Relaxed structures: P42/mnm IrO2(100) on Fm-3m Li2Te(110)

2 cells of IrO2(100) on 1 of Li2Te(110), with [010] along [1-10]; the film is strained by +2.6% and +2.6% in the plane and −3.5% along its normal. The learned potential PET-MAD placed the film on the substrate, for up to three pairs of terminations. DFT then relaxed up to 6 Å on each side of the interface, with the rest of the substrate held and the rest of the film rigid, and the same atoms of each slab alone.

The interface (12 Ir, 16 Li, 24 O and 8 Te atoms), relaxed in r2SCAN+rVV10:
60
Lattice="4.5849 0 0 0 6.484 0 0 0 44.8" pbc="T T F"
Te 2.301 3.242 7.294
Li 0.009 1.809 7.466
Li 0.006 4.674 7.468
Te 0.003 0 9.555
Li 2.294 1.647 9.572
Li 2.293 4.837 9.567
Li 0 1.621 11.862
Te 2.292 3.242 11.862
Li 0 4.863 11.862
Te 0 0 14.154
Li 2.292 1.621 14.154
Li 2.292 4.863 14.154
Li 0 1.621 16.447
Te 2.292 3.242 16.447
Li 0 4.863 16.447
Te 0 0 18.739
Li 2.292 1.621 18.739
Li 2.292 4.863 18.739
Li 4.555 1.664 21.018
Te 2.276 3.242 20.99
Li 4.555 4.82 21.018
Li 2.328 1.576 23.207
Li 2.328 4.907 23.207
Te 0.134 0 23.255
O 2.655 1.685 24.97
O 2.655 4.801 24.97
Ir 3.543 0.001 25.665
Ir 3.497 3.243 25.834
O 4.431 1.613 26.51
O 4.431 4.872 26.51
O 2.115 0.001 27.099
O 2.069 3.243 27.093
Ir 1.221 1.604 27.886
Ir 1.221 4.882 27.886
O 0.362 0.001 28.716
O 0.347 3.243 28.705
O 2.653 1.623 29.231
O 2.653 4.863 29.231
Ir 3.514 0.001 30.055
Ir 3.513 3.243 30.053
O 4.382 1.622 30.867
O 4.382 4.864 30.867
O 2.088 0.002 31.394
O 2.088 3.244 31.394
Ir 1.218 1.628 32.211
Ir 1.218 4.87 32.211
O 0.369 0.006 33.063
O 0.369 3.248 33.063
O 2.67 1.628 33.523
O 2.67 4.87 33.523
Ir 3.508 0.008 34.382
Ir 3.508 3.25 34.382
O 4.303 1.628 35.285
O 4.303 4.87 35.285
O 2.081 0.006 35.695
O 2.081 3.248 35.695
Ir 1.176 1.627 36.521
Ir 1.176 4.869 36.521
O 0.621 0.007 37.489
O 0.621 3.249 37.489

The strained slab of P42/mnm IrO2(100) alone (12 Ir and 24 O atoms), relaxed in r2SCAN+rVV10:
36
Lattice="4.5849 0 0 0 6.484 0 0 0 25.92" pbc="T T F"
O 2.784 1.621 6.675
O 2.784 4.863 6.675
Ir 3.463 0 7.579
Ir 3.464 3.242 7.579
O 4.379 1.621 8.375
O 4.379 4.863 8.375
O 2.045 0.001 8.873
O 2.045 3.243 8.873
Ir 1.202 1.622 9.719
Ir 1.202 4.864 9.719
O 0.357 0.001 10.558
O 0.357 3.243 10.558
O 2.657 1.622 11.048
O 2.657 4.864 11.048
Ir 3.506 0.001 11.886
Ir 3.506 3.243 11.886
O 4.373 1.622 12.7
O 4.373 4.864 12.7
O 2.079 0.003 13.227
O 2.079 3.245 13.227
Ir 1.21 1.628 14.043
Ir 1.21 4.87 14.043
O 0.36 0.006 14.896
O 0.36 3.248 14.896
O 2.661 1.629 15.355
O 2.661 4.871 15.355
Ir 3.499 0.008 16.215
Ir 3.499 3.25 16.215
O 4.294 1.628 17.117
O 4.294 4.87 17.117
O 2.073 0.006 17.527
O 2.073 3.248 17.527
Ir 1.168 1.627 18.354
Ir 1.168 4.869 18.354
O 0.612 0.007 19.321
O 0.612 3.249 19.321
